Relaxed structures from a DFT study of these cases:
- (1-ethyl-1,4-cyclohexadiene)(ethylbenzene)ruthenium adsorbed on Si(100)-(2×1), with one H on each dimer atom
- the reaction Ru(PhEt)(Et-chd) → Ru(PhEt)* + Et-chd (Ru(PhEt)(Et-chd) = (1-ethyl-1,4-cyclohexadiene)(ethylbenzene)ruthenium) on Si(100)-(2×1), with one H on each dimer atom
- the reaction Si-H* + Ru(PhEt)(Et-chd) → Si-Ru(Et-chd)(PhEt·H)* (Ru(PhEt)(Et-chd) = (1-ethyl-1,4-cyclohexadiene)(ethylbenzene)ruthenium) on Si(100)-(2×1), with one H on each dimer atom
- the reaction Si-H* + Ru(PhEt)(Et-chd) → Si-Ru(PhEt)(Et-chd·H)* (Ru(PhEt)(Et-chd) = (1-ethyl-1,4-cyclohexadiene)(ethylbenzene)ruthenium) on Si(100)-(2×1), with one H on each dimer atom

They can include metastable forms and reference structures, such as a clean host or a free molecule. Learned potentials proposed many of the starting structures, and made any amorphous part.

A slab (C16H46RuSi56), relaxed in r2SCAN+rVV10 with the first 32 atoms held:
119
Lattice="10.8715 0 0 0 10.8715 0 0 0 32.5" pbc="T T F"
H 0.806 0.806 6.006
H 6.239 0.804 6
H 1.912 1.912 6.006
H 7.35 1.914 6
H 3.524 3.524 6.006
H 8.957 3.522 6
H 4.63 4.63 6.006
H 10.068 4.632 6
H 0.804 6.239 6
H 6.242 6.242 6.006
H 7.348 7.348 6.006
H 1.914 7.35 6
H 3.522 8.957 6
H 8.959 8.959 6.006
H 4.632 10.068 6
H 10.066 10.066 6.006
Si 0 0 6.928
Si 5.436 0 6.928
Si 2.718 2.718 6.928
Si 8.154 2.718 6.928
Si 0 5.436 6.928
Si 5.436 5.436 6.928
Si 2.718 8.154 6.928
Si 8.154 8.154 6.928
Si 4.077 1.359 8.287
Si 9.513 1.359 8.287
Si 1.359 4.077 8.287
Si 6.795 4.077 8.287
Si 4.077 6.795 8.287
Si 9.513 6.795 8.287
Si 1.359 9.513 8.287
Si 6.795 9.513 8.287
Si 8.131 0.023 9.644
Si 5.458 2.696 9.642
Si 10.85 2.741 9.643
Si 8.177 5.414 9.643
Si 2.694 5.461 9.645
Si 0.025 8.131 9.644
Si 5.411 8.177 9.643
Si 2.74 10.847 9.644
Si 1.359 1.358 10.919
Si 4.077 4.079 10.918
Si 6.792 6.794 10.915
Si 9.516 9.513 10.918
Si 6.792 1.36 11.081
Si 9.518 4.082 11.082
Si 1.361 6.799 11.088
Si 4.07 9.506 11.085
Si 2.718 2.719 12.231
Si 5.433 5.439 12.236
Si 8.153 8.153 12.226
Si 0.003 10.87 12.239
Si 8.155 2.724 12.474
Si 0.004 5.441 12.489
Si 2.716 8.151 12.503
Si 5.429 10.867 12.474
Si 9.585 1.292 13.715
Si 3.998 1.427 13.718
Si 1.444 4.007 13.726
Si 6.725 4.154 13.717
Si 4.155 6.714 13.743
Si 9.431 6.872 13.725
Si 6.863 9.435 13.708
Si 1.278 9.59 13.747
Si 2.202 0.523 14.95
Si 0.499 2.224 14.935
Si 4.948 3.204 14.93
Si 3.252 4.9 14.947
Si 7.643 5.944 14.943
Si 5.95 7.653 14.944
Si 10.328 8.682 14.935
Si 8.637 10.384 14.927
H 0.113 2.614 16.324
H 5.324 2.826 16.326
H 8.013 5.564 16.339
H 5.6 8.06 16.334
H 10.644 8.326 16.346
H 8.261 10.755 16.325
H 2.576 0.181 16.354
H 2.91 5.218 16.36
H 3.026 7.487 16.51
H 0.548 6.015 16.589
H 1.847 8.684 17.058
C 2.659 8.038 17.398
C 0.355 5.677 17.611
H 10.167 5.424 17.682
H 0.937 4.767 17.771
H 4.843 6.185 17.808
H 3.862 9.894 17.853
C 3.706 8.852 18.12
H 0.101 1.082 18.152
H 0.587 10.255 18.22
C 2.179 7.165 18.547
H 0.094 7.63 18.489
C 0.734 6.752 18.633
C 0.32 0.253 18.825
C 4.62 6.632 18.797
C 4.704 8.142 18.838
H 5.63 8.632 19.122
H 2.314 0.98 19.183
C 3.187 6.463 19.255
H 10.272 0.02 19.365
H 5.308 6.188 19.519
H 0.528 6.376 19.641
C 1.461 0.62 19.766
H 2.912 5.629 19.895
Ru 2.986 8.455 20.089
H 1.157 1.461 20.403
C 1.945 10.371 20.648
H 0.101 9.239 20.682
H 3.967 0.285 20.786
C 1.118 9.303 21.046
C 3.301 10.366 21.112
C 1.639 8.236 21.824
H 1.007 7.386 22.049
C 3.781 9.375 22.009
C 2.96 8.292 22.355
H 4.802 9.423 22.365
H 3.327 7.501 22.994

A slab (C16H46RuSi56), relaxed in r2SCAN+rVV10 with the first 32 atoms held:
119
Lattice="10.8715 0 0 0 10.8715 0 0 0 32.5" pbc="T T F"
H 0.806 0.806 6.006
H 6.239 0.804 6
H 1.912 1.912 6.006
H 7.35 1.914 6
H 3.524 3.524 6.006
H 8.957 3.522 6
H 4.63 4.63 6.006
H 10.068 4.632 6
H 0.804 6.239 6
H 6.242 6.242 6.006
H 7.348 7.348 6.006
H 1.914 7.35 6
H 3.522 8.957 6
H 8.959 8.959 6.006
H 4.632 10.068 6
H 10.066 10.066 6.006
Si 0 0 6.928
Si 5.436 0 6.928
Si 2.718 2.718 6.928
Si 8.154 2.718 6.928
Si 0 5.436 6.928
Si 5.436 5.436 6.928
Si 2.718 8.154 6.928
Si 8.154 8.154 6.928
Si 4.077 1.359 8.287
Si 9.513 1.359 8.287
Si 1.359 4.077 8.287
Si 6.795 4.077 8.287
Si 4.077 6.795 8.287
Si 9.513 6.795 8.287
Si 1.359 9.513 8.287
Si 6.795 9.513 8.287
Si 8.131 0.023 9.643
Si 5.458 2.696 9.645
Si 10.848 2.742 9.643
Si 8.177 5.412 9.644
Si 2.695 5.459 9.643
Si 0.026 8.128 9.643
Si 5.413 8.177 9.643
Si 2.741 10.849 9.644
Si 1.36 1.362 10.917
Si 4.075 4.079 10.92
Si 6.792 6.794 10.917
Si 9.515 9.511 10.914
Si 6.795 1.36 11.083
Si 9.513 4.076 11.085
Si 1.36 6.792 11.086
Si 4.078 9.513 11.084
Si 0.001 0.001 12.227
Si 2.717 2.72 12.238
Si 5.432 5.438 12.237
Si 8.155 8.152 12.227
Si 5.437 0.002 12.484
Si 8.153 2.718 12.487
Si 0.002 5.431 12.488
Si 2.722 8.151 12.484
Si 9.591 1.28 13.722
Si 4.002 1.437 13.726
Si 1.436 3.999 13.738
Si 6.714 4.153 13.726
Si 4.153 6.72 13.736
Si 9.433 6.866 13.719
Si 6.876 9.437 13.717
Si 1.287 9.59 13.714
Si 2.216 0.5 14.942
Si 0.507 2.2 14.948
Si 7.644 5.941 14.944
Si 5.951 7.654 14.942
Si 10.366 8.661 14.92
Si 8.664 10.362 14.94
Si 4.926 3.227 14.951
Si 3.223 4.933 14.96
H 2.608 0.11 16.329
H 0.111 2.562 16.341
H 5.308 2.846 16.343
H 8.015 5.555 16.337
H 5.598 8.056 16.333
H 10.757 8.278 16.305
H 8.293 10.732 16.34
H 2.843 5.319 16.353
H 0.09 5.595 16.626
H 1.943 8.441 17.279
C 10.859 5.533 17.705
H 3.968 7.072 17.711
H 9.492 7.212 17.839
H 1.419 3.925 17.94
H 10.791 9.563 18.223
C 2.243 8.213 18.299
C 0.739 4.604 18.439
C 10.027 6.452 18.394
H 1.651 0.516 18.451
C 3.619 7.644 18.572
H 4.395 8.395 18.806
H 0.077 1.04 19.065
C 0.899 0.339 19.224
C 0.409 9.76 19.183
Ru 1.158 6.641 19.318
C 1.53 8.779 19.387
C 3.267 6.711 19.71
H 3.779 5.76 19.814
C 9.844 6.362 19.804
C 0.625 4.584 19.859
H 10.52 9.617 19.959
H 1.355 0.57 20.19
H 9.165 7.047 20.294
H 1.243 3.9 20.431
C 10.569 5.415 20.552
C 2.251 8.755 20.724
C 2.564 7.278 20.804
H 3.129 9.421 20.787
H 1.562 9.048 21.521
H 2.532 6.766 21.761
C 10.435 5.288 22.046
H 9.683 4.518 22.259
H 0.508 4.899 22.435
H 9.067 6.917 22.522
H 10.774 7.37 22.515
C 10.072 6.575 22.774
H 10.102 6.424 23.853

A slab (C16H46RuSi56), relaxed in r2SCAN+rVV10 with the first 32 atoms held:
119
Lattice="10.8715 0 0 0 10.8715 0 0 0 32.5" pbc="T T F"
H 0.806 0.806 6.006
H 6.239 0.804 6
H 1.912 1.912 6.006
H 7.35 1.914 6
H 3.524 3.524 6.006
H 8.957 3.522 6
H 4.63 4.63 6.006
H 10.068 4.632 6
H 0.804 6.239 6
H 6.242 6.242 6.006
H 7.348 7.348 6.006
H 1.914 7.35 6
H 3.522 8.957 6
H 8.959 8.959 6.006
H 4.632 10.068 6
H 10.066 10.066 6.006
Si 0 0 6.928
Si 5.436 0 6.928
Si 2.718 2.718 6.928
Si 8.154 2.718 6.928
Si 0 5.436 6.928
Si 5.436 5.436 6.928
Si 2.718 8.154 6.928
Si 8.154 8.154 6.928
Si 4.077 1.359 8.287
Si 9.513 1.359 8.287
Si 1.359 4.077 8.287
Si 6.795 4.077 8.287
Si 4.077 6.795 8.287
Si 9.513 6.795 8.287
Si 1.359 9.513 8.287
Si 6.795 9.513 8.287
Si 8.131 0.024 9.644
Si 5.46 2.694 9.642
Si 10.849 2.74 9.645
Si 8.176 5.414 9.644
Si 2.695 5.459 9.644
Si 0.024 8.131 9.642
Si 5.412 8.178 9.644
Si 2.742 10.847 9.644
Si 1.36 1.356 10.919
Si 4.076 4.074 10.915
Si 6.794 6.798 10.918
Si 9.517 9.514 10.917
Si 6.794 1.36 11.084
Si 9.512 4.077 11.084
Si 1.358 6.796 11.084
Si 4.076 9.513 11.087
Si 2.721 2.712 12.233
Si 5.433 5.434 12.228
Si 8.156 8.158 12.231
Si 0.002 10.87 12.238
Si 5.435 0.004 12.486
Si 8.155 2.718 12.485
Si -0.001 5.437 12.483
Si 2.714 8.156 12.488
Si 9.588 1.281 13.727
Si 4.003 1.436 13.734
Si 1.434 3.996 13.716
Si 6.718 4.155 13.72
Si 4.147 6.714 13.72
Si 9.436 6.874 13.724
Si 6.877 9.445 13.721
Si 1.283 9.591 13.738
Si 0.506 2.214 14.944
Si 4.934 3.229 14.945
Si 3.22 4.92 14.938
Si 7.644 5.946 14.939
Si 5.945 7.65 14.915
Si 10.357 8.663 14.949
Si 2.211 0.513 14.955
Si 8.657 10.371 14.956
H 0.129 2.598 16.337
H 5.326 2.873 16.34
H 2.818 5.277 16.33
H 8.011 5.577 16.339
H 5.553 8.031 16.297
H 10.726 8.271 16.343
H 8.282 10.757 16.348
H 2.587 0.146 16.353
H 5.014 10.436 16.749
H 3.409 7.551 17.016
H 5.174 6.091 17.488
H 1.705 9.228 17.722
H 6.743 8.919 17.791
C 5.312 10.565 17.787
H 4.149 1.482 18.091
C 3.283 7.767 18.07
C 6.281 9.71 18.373
C 5.04 1.001 18.502
H 5.864 1.736 18.457
C 2.316 8.736 18.467
H 4.44 4.991 18.627
C 4.978 5.945 18.554
H 6.936 5.083 18.854
C 4.056 7.041 19.017
C 6.3 5.846 19.305
H 6.828 6.801 19.277
Ru 4.357 9.31 19.252
H 7.623 0.196 19.497
C 6.955 10.198 19.634
C 2.171 9.038 19.828
C 4.753 0.454 19.884
H 7.545 9.398 20.088
H 1.466 9.795 20.15
H 6.155 5.571 20.351
C 3.945 7.403 20.376
H 3.999 0.923 20.51
C 5.72 10.469 20.474
C 3.027 8.421 20.772
H 4.547 6.909 21.127
H 2.969 8.707 21.814
C 5.79 10.263 21.96
H 7.754 0.29 22.214
H 6.124 9.243 22.177
H 6.415 1.415 22.44
H 4.79 10.369 22.393
C 6.745 0.389 22.62
H 6.801 0.233 23.699

A slab (C16H46RuSi56), relaxed in r2SCAN+rVV10 with the first 32 atoms held:
119
Lattice="10.8715 0 0 0 10.8715 0 0 0 32.5" pbc="T T F"
H 0.806 0.806 6.006
H 6.239 0.804 6
H 1.912 1.912 6.006
H 7.35 1.914 6
H 3.524 3.524 6.006
H 8.957 3.522 6
H 4.63 4.63 6.006
H 10.068 4.632 6
H 0.804 6.239 6
H 6.242 6.242 6.006
H 7.348 7.348 6.006
H 1.914 7.35 6
H 3.522 8.957 6
H 8.959 8.959 6.006
H 4.632 10.068 6
H 10.066 10.066 6.006
Si 0 0 6.928
Si 5.436 0 6.928
Si 2.718 2.718 6.928
Si 8.154 2.718 6.928
Si 0 5.436 6.928
Si 5.436 5.436 6.928
Si 2.718 8.154 6.928
Si 8.154 8.154 6.928
Si 4.077 1.359 8.287
Si 9.513 1.359 8.287
Si 1.359 4.077 8.287
Si 6.795 4.077 8.287
Si 4.077 6.795 8.287
Si 9.513 6.795 8.287
Si 1.359 9.513 8.287
Si 6.795 9.513 8.287
Si 8.131 0.023 9.645
Si 5.458 2.696 9.645
Si 10.848 2.744 9.642
Si 8.176 5.415 9.643
Si 2.694 5.46 9.645
Si 0.023 8.129 9.645
Si 5.413 8.176 9.644
Si 2.743 10.846 9.64
Si 1.361 1.359 10.908
Si 4.077 4.079 10.921
Si 6.795 6.795 10.92
Si 9.512 9.51 10.92
Si 6.796 1.361 11.083
Si 9.514 4.084 11.083
Si 1.357 6.793 11.089
Si 4.074 9.508 11.082
Si 0.005 0.001 12.223
Si 2.713 2.717 12.227
Si 5.437 5.438 12.239
Si 8.153 8.151 12.241
Si 8.156 2.727 12.479
Si 10.868 5.439 12.496
Si 2.717 8.15 12.489
Si 5.434 10.868 12.476
Si 9.595 1.29 13.707
Si 4.003 1.433 13.711
Si 1.432 3.993 13.726
Si 6.725 4.158 13.729
Si 4.15 6.714 13.736
Si 9.434 6.878 13.746
Si 6.861 9.435 13.724
Si 1.28 9.59 13.721
Si 2.217 0.506 14.932
Si 0.507 2.202 14.947
Si 4.938 3.213 14.934
Si 3.231 4.904 14.934
Si 10.355 8.686 14.948
Si 8.652 10.384 14.918
Si 7.641 5.947 14.964
Si 5.936 7.651 14.956
H 2.619 0.127 16.321
H 0.122 2.559 16.344
H 5.307 2.833 16.331
H 2.862 5.244 16.332
H 5.551 8.041 16.345
H 8.279 10.799 16.304
H 8.01 5.566 16.361
H 10.718 8.362 16.359
H 10.627 6.144 16.766
H 1.925 7.356 17.041
H 0.676 4.752 17.354
C 0.378 5.789 17.591
H 4.63 5.677 17.687
C 1.53 6.738 17.845
H 9.821 9.882 18.038
H 8.109 7.976 18.052
H 1.387 10.374 18.127
H 7.612 9.666 18.19
H 3.853 7.914 18.521
C 4.744 5.95 18.739
C 7.601 8.699 18.696
H 6.557 8.397 18.789
C 10.527 5.95 18.912
H 5.769 6.295 18.885
C 10.381 9.652 18.935
H 9.442 5.932 18.95
C 2.311 6.516 19.013
C 0.893 9.958 18.998
C 3.724 7.019 19.141
H 4.611 5.042 19.331
H 2.039 4.348 19.418
Ru 0.624 7.778 19.5
C 1.877 5.342 19.874
C 0.427 5.718 20.079
C 8.256 8.772 20.067
C 9.729 9.092 20.066
H 3.914 7.32 20.178
C 1.644 9.677 20.155
H 2.709 9.872 20.163
H 8.117 7.823 20.596
H 7.745 9.529 20.673
H 2.416 5.359 20.825
H 10.815 5.524 21.031
C 10.5 8.796 21.215
C 1.024 9.058 21.269
H 10.015 8.31 22.055
H 1.591 8.831 22.162

A slab (C16H46RuSi56), relaxed in r2SCAN+rVV10 with the first 32 atoms held:
119
Lattice="10.8715 0 0 0 10.8715 0 0 0 32.5" pbc="T T F"
H 0.806 0.806 6.006
H 6.239 0.804 6
H 1.912 1.912 6.006
H 7.35 1.914 6
H 3.524 3.524 6.006
H 8.957 3.522 6
H 4.63 4.63 6.006
H 10.068 4.632 6
H 0.804 6.239 6
H 6.242 6.242 6.006
H 7.348 7.348 6.006
H 1.914 7.35 6
H 3.522 8.957 6
H 8.959 8.959 6.006
H 4.632 10.068 6
H 10.066 10.066 6.006
Si 0 0 6.928
Si 5.436 0 6.928
Si 2.718 2.718 6.928
Si 8.154 2.718 6.928
Si 0 5.436 6.928
Si 5.436 5.436 6.928
Si 2.718 8.154 6.928
Si 8.154 8.154 6.928
Si 4.077 1.359 8.287
Si 9.513 1.359 8.287
Si 1.359 4.077 8.287
Si 6.795 4.077 8.287
Si 4.077 6.795 8.287
Si 9.513 6.795 8.287
Si 1.359 9.513 8.287
Si 6.795 9.513 8.287
Si 8.131 0.023 9.643
Si 5.459 2.694 9.641
Si 10.849 2.74 9.646
Si 8.177 5.412 9.644
Si 2.695 5.46 9.642
Si 0.025 8.131 9.642
Si 5.411 8.178 9.645
Si 2.74 10.85 9.646
Si 1.358 1.358 10.925
Si 4.075 4.074 10.912
Si 6.794 6.794 10.917
Si 9.517 9.515 10.915
Si 6.793 1.357 11.082
Si 9.513 4.076 11.086
Si 1.36 6.797 11.083
Si 4.075 9.514 11.087
Si 2.719 2.72 12.236
Si 5.433 5.429 12.227
Si 8.157 8.156 12.225
Si 0.001 10.867 12.242
Si 5.433 0.004 12.486
Si 8.152 2.713 12.483
Si 0.004 5.438 12.482
Si 2.714 8.157 12.49
Si 9.586 1.281 13.729
Si 3.997 1.438 13.731
Si 1.436 4.004 13.728
Si 6.715 4.146 13.72
Si 4.15 6.713 13.717
Si 9.441 6.875 13.717
Si 6.875 9.439 13.715
Si 1.283 9.59 13.744
Si 0.503 2.216 14.943
Si 7.654 5.936 14.924
Si 5.952 7.636 14.909
Si 8.655 10.363 14.949
Si 2.206 0.518 14.953
Si 4.928 3.226 14.952
Si 3.226 4.932 14.95
Si 10.358 8.658 14.954
H 2.583 0.165 16.348
H 0.124 2.596 16.338
H 5.309 2.851 16.348
H 2.849 5.321 16.344
H 8.028 5.562 16.322
H 5.586 7.994 16.304
H 10.717 8.265 16.349
H 8.264 10.741 16.341
H 3.242 8.092 16.887
H 5.11 9.743 17.328
H 5.875 6.222 17.738
H 7.509 7.959 17.714
C 3.217 8.74 17.76
C 4.269 9.662 18.01
H 1.349 9.876 18.147
H 1.251 8.123 18.386
C 1.912 8.985 18.488
H 3.245 0.67 18.589
H 9.046 9.6 18.672
H 3.918 5.132 18.833
C 5.638 6.467 18.766
C 7.721 7.9 18.786
H 8.522 7.156 18.887
C 3.973 10.798 18.962
H 4.89 0.466 19.214
H 7.413 9.995 19.231
C 8.212 9.251 19.284
C 4.516 5.846 19.386
C 6.493 7.361 19.471
Ru 4.325 8.102 19.488
C 2.449 9.074 19.901
C 3.501 9.991 20.157
H 8.564 9.203 20.316
C 4.19 6.185 20.706
H 1.867 8.679 20.729
C 6.128 7.726 20.781
H 3.318 1.718 21.09
H 3.32 5.755 21.186
H 6.72 8.439 21.339
C 4.957 7.17 21.378
C 3.778 10.511 21.539
H 1.949 0.798 21.713
H 4.853 10.682 21.661
C 3.026 0.947 21.807
H 3.488 9.76 22.28
H 4.668 7.485 22.373
H 3.234 1.327 22.809

A slab (C16H46RuSi56), relaxed in r2SCAN+rVV10 with the first 32 atoms held:
119
Lattice="10.8715 0 0 0 10.8715 0 0 0 32.5" pbc="T T F"
H 0.806 0.806 6.006
H 6.239 0.804 6
H 1.912 1.912 6.006
H 7.35 1.914 6
H 3.524 3.524 6.006
H 8.957 3.522 6
H 4.63 4.63 6.006
H 10.068 4.632 6
H 0.804 6.239 6
H 6.242 6.242 6.006
H 7.348 7.348 6.006
H 1.914 7.35 6
H 3.522 8.957 6
H 8.959 8.959 6.006
H 4.632 10.068 6
H 10.066 10.066 6.006
Si 0 0 6.928
Si 5.436 0 6.928
Si 2.718 2.718 6.928
Si 8.154 2.718 6.928
Si 0 5.436 6.928
Si 5.436 5.436 6.928
Si 2.718 8.154 6.928
Si 8.154 8.154 6.928
Si 4.077 1.359 8.287
Si 9.513 1.359 8.287
Si 1.359 4.077 8.287
Si 6.795 4.077 8.287
Si 4.077 6.795 8.287
Si 9.513 6.795 8.287
Si 1.359 9.513 8.287
Si 6.795 9.513 8.287
Si 8.131 0.023 9.645
Si 5.46 2.694 9.644
Si 10.848 2.742 9.644
Si 8.179 5.413 9.643
Si 2.694 5.459 9.644
Si 0.022 8.131 9.644
Si 5.413 8.178 9.644
Si 2.741 10.849 9.642
Si 1.358 1.358 10.916
Si 4.076 4.077 10.916
Si 6.799 6.797 10.915
Si 9.512 9.512 10.92
Si 6.797 1.36 11.085
Si 9.513 4.078 11.085
Si 1.356 6.793 11.085
Si 4.077 9.515 11.082
Si 0 0 12.234
Si 2.717 2.716 12.23
Si 5.44 5.436 12.224
Si 8.155 8.153 12.239
Si 5.437 0.001 12.484
Si 8.157 2.719 12.487
Si 10.869 5.436 12.491
Si 2.715 8.157 12.479
Si 9.594 1.284 13.729
Si 4.001 1.436 13.723
Si 1.433 3.993 13.725
Si 6.719 4.157 13.722
Si 4.156 6.723 13.708
Si 9.435 6.872 13.739
Si 6.87 9.439 13.728
Si 1.282 9.59 13.726
Si 2.219 0.502 14.945
Si 4.93 3.227 14.939
Si 3.23 4.932 14.918
Si 7.634 5.948 14.948
Si 5.934 7.65 14.941
Si 8.66 10.369 14.946
Si 0.513 2.204 14.958
Si 10.364 8.667 14.952
H 2.612 0.11 16.331
H 5.307 2.851 16.334
H 2.851 5.324 16.302
H 7.992 5.575 16.348
H 5.547 8.022 16.336
H 10.739 8.303 16.35
H 8.282 10.749 16.341
H 0.14 2.577 16.356
H 0.149 5.136 16.507
H 2.845 3.232 17.496
C 0.027 5.35 17.564
H 1.723 6.697 17.65
H 9.252 3.97 17.849
H 1.404 1.31 18.139
H 3.997 5.341 18.22
C 0.924 6.233 18.214
C 9.916 4.687 18.316
C 2.574 3.073 18.537
H 5.745 3.582 18.66
C 1.957 1.759 18.966
H 6.326 5.19 19.117
C 4.161 4.956 19.232
H 2.678 1.006 19.33
C 5.59 4.416 19.348
Ru 1.014 4.328 19.352
C 3.134 3.903 19.544
C 0.763 6.559 19.592
C 9.814 4.956 19.712
H 4.039 5.803 19.916
C 0.999 2.285 20.013
H 1.435 7.273 20.049
H 0.027 1.821 20.147
H 9.084 4.416 20.304
H 5.79 4.054 20.36
C 10.625 5.936 20.352
C 1.554 3.107 21.027
C 3.043 3.362 20.961
H 3.676 2.479 21.161
H 3.333 4.14 21.673
C 10.417 6.227 21.813
H 9.626 6.981 21.904
H 1.012 3.279 21.952
H 1.123 7.673 22.223
H 10.022 5.322 22.282
H 1.606 5.985 22.421
C 0.787 6.692 22.563
H 0.58 6.772 23.631

A slab (C8H34RuSi56), relaxed in r2SCAN+rVV10 with the first 32 atoms held:
99
Lattice="10.8715 0 0 0 10.8715 0 0 0 32.5" pbc="T T F"
H 0.806 0.806 6.005
H 6.239 0.804 6
H 1.912 1.912 6.005
H 7.35 1.914 6
H 3.524 3.524 6.005
H 8.957 3.522 6
H 4.63 4.63 6.005
H 10.068 4.632 6
H 0.804 6.239 6
H 6.242 6.242 6.005
H 7.348 7.348 6.005
H 1.914 7.35 6
H 3.522 8.957 6
H 8.959 8.959 6.005
H 4.632 10.068 6
H 10.066 10.066 6.005
Si 0 0 6.928
Si 5.436 0 6.928
Si 2.718 2.718 6.928
Si 8.154 2.718 6.928
Si 0 5.436 6.928
Si 5.436 5.436 6.928
Si 2.718 8.154 6.928
Si 8.154 8.154 6.928
Si 4.077 1.359 8.287
Si 9.513 1.359 8.287
Si 1.359 4.077 8.287
Si 6.795 4.077 8.287
Si 4.077 6.795 8.287
Si 9.513 6.795 8.287
Si 1.359 9.513 8.287
Si 6.795 9.513 8.287
Si 8.126 0.027 9.637
Si 5.457 2.695 9.646
Si 10.865 2.736 9.645
Si 8.166 5.416 9.645
Si 2.696 5.458 9.642
Si 0.021 8.132 9.636
Si 5.417 8.163 9.645
Si 2.739 10.861 9.651
Si 4.074 4.078 10.925
Si 6.779 6.778 10.949
Si 9.509 9.515 10.904
Si 1.382 1.384 10.959
Si 6.792 1.355 11.081
Si 9.515 4.073 11.054
Si 1.356 6.796 11.071
Si 4.08 9.508 11.062
Si 10.87 -0.001 12.221
Si 8.149 8.161 12.226
Si 2.758 2.748 12.305
Si 5.423 5.395 12.282
Si 8.166 2.726 12.454
Si 10.85 5.444 12.451
Si 2.714 8.161 12.457
Si 5.424 10.86 12.467
Si 9.579 1.279 13.701
Si 1.388 4.051 13.75
Si 6.738 4.1 13.74
Si 4.118 6.735 13.732
Si 9.431 6.875 13.707
Si 6.86 9.435 13.717
Si 1.285 9.592 13.707
Si 4.066 1.437 13.761
Si 2.218 0.514 14.914
Si 0.494 2.205 14.917
Si 7.647 5.936 14.92
Si 5.941 7.637 14.932
Si 10.366 8.662 14.923
Si 8.657 10.363 14.928
Si 3.133 5.014 14.996
Si 5.323 2.867 15.161
H 6.278 1.902 15.823
H 2.532 0.1 16.319
H 0.075 2.56 16.31
H 5.09 5.226 16.312
H 8.05 5.609 16.322
H 5.576 8.02 16.331
H 10.745 8.283 16.321
H 8.298 10.74 16.331
Ru 4.078 4.091 16.794
H 7.527 3.664 17.479
H 4.137 1.189 17.746
H 1.832 2.104 17.667
H 6.438 1.464 18.049
C 2.646 2.721 18.019
C 3.955 2.207 18.071
H 1.447 4.509 18.24
C 2.433 4.076 18.347
H 8.519 2.651 18.535
C 7.592 3.223 18.475
C 5.05 2.965 18.586
C 6.398 2.316 18.732
C 3.508 4.87 18.822
C 4.802 4.306 18.941
H 3.35 5.911 19.065
H 7.66 4.036 19.2
H 5.617 4.932 19.279
H 6.46 1.894 19.744

A slab (C16H46RuSi56), relaxed in r2SCAN+rVV10 with the first 32 atoms held:
119
Lattice="10.8715 0 0 0 10.8715 0 0 0 32.5" pbc="T T F"
H 0.806 0.806 6.005
H 6.239 0.804 6
H 1.912 1.912 6.005
H 7.35 1.914 6
H 3.524 3.524 6.005
H 8.957 3.522 6
H 4.63 4.63 6.005
H 10.068 4.632 6
H 0.804 6.239 6
H 6.242 6.242 6.005
H 7.348 7.348 6.005
H 1.914 7.35 6
H 3.522 8.957 6
H 8.959 8.959 6.005
H 4.632 10.068 6
H 10.066 10.066 6.005
Si 0 0 6.928
Si 5.436 0 6.928
Si 2.718 2.718 6.928
Si 8.154 2.718 6.928
Si 0 5.436 6.928
Si 5.436 5.436 6.928
Si 2.718 8.154 6.928
Si 8.154 8.154 6.928
Si 4.077 1.359 8.287
Si 9.513 1.359 8.287
Si 1.359 4.077 8.287
Si 6.795 4.077 8.287
Si 4.077 6.795 8.287
Si 9.513 6.795 8.287
Si 1.359 9.513 8.287
Si 6.795 9.513 8.287
Si 8.127 0.025 9.647
Si 5.466 2.689 9.648
Si 10.844 2.742 9.636
Si 2.697 5.457 9.638
Si 0.02 8.135 9.641
Si 5.418 8.181 9.638
Si 8.175 5.407 9.651
Si 2.742 10.852 9.65
Si 1.344 1.363 10.915
Si 4.083 4.077 10.912
Si 6.799 6.808 10.918
Si 9.507 9.514 10.919
Si 6.8 1.356 11.105
Si 9.493 4.041 11.089
Si 1.359 6.794 11.068
Si 4.11 9.532 11.084
Si 10.842 0.019 12.235
Si 2.715 2.718 12.218
Si 5.439 5.445 12.222
Si 8.15 8.167 12.247
Si 10.855 5.418 12.44
Si 2.739 8.168 12.436
Si 8.165 2.67 12.543
Si 5.476 10.865 12.534
Si 1.305 9.602 13.643
Si 4.002 1.457 13.729
Si 1.406 3.999 13.682
Si 6.71 4.161 13.724
Si 4.151 6.747 13.693
Si 9.442 6.845 13.685
Si 9.552 1.166 13.838
Si 6.958 9.455 13.812
Si 2.198 0.506 14.913
Si 0.496 2.211 14.915
Si 4.852 3.322 14.913
Si 3.155 4.992 14.886
Si 7.651 5.949 14.937
Si 5.941 7.65 14.931
Si 10.457 8.594 14.853
Si 8.721 10.24 15.272
H 7.27 1.676 15.391
H 5.355 0.228 15.916
H 0.237 8.066 16.086
H 2.548 0.088 16.309
H 0.184 2.642 16.314
H 5.136 3.058 16.35
H 2.785 5.358 16.289
H 8.031 5.572 16.337
H 5.54 7.989 16.335
C 7.078 1.433 16.429
C 5.915 0.544 16.798
H 6.307 10.357 17.14
H 8.535 2.79 17.304
H 10.831 10.143 17.299
H 9.724 7.891 17.41
C 7.71 2.109 17.481
Ru 8.029 10.801 17.617
H 4.005 0.992 17.902
C 5.085 1.048 17.942
C 10.051 9.938 18.026
H 10.865 1.604 18.114
H 7.367 8.087 18.124
C 9.575 8.527 18.276
C 8.108 8.783 18.499
C 7.237 1.729 18.774
C 9.753 0.025 19.005
C 5.772 1.582 18.955
C 10.548 1.292 19.112
H 10.084 8.05 19.13
H 4.637 4.087 19.317
H 9.934 2.099 19.523
C 7.791 9.725 19.496
H 1.56 0.321 19.59
H 7.786 2.091 19.637
H 6.791 9.795 19.909
C 0.906 1.092 20.003
H 1.477 2.02 20.08
H 6.216 4.067 20.098
C 5.152 2.169 20.184
C 5.191 3.7 20.174
C 8.965 10.377 20.197
H 4.118 1.823 20.267
H 8.639 0.328 20.835
H 9.551 9.681 20.82
H 0.622 0.787 21.012
H 5.685 1.799 21.069
H 4.752 4.111 21.084
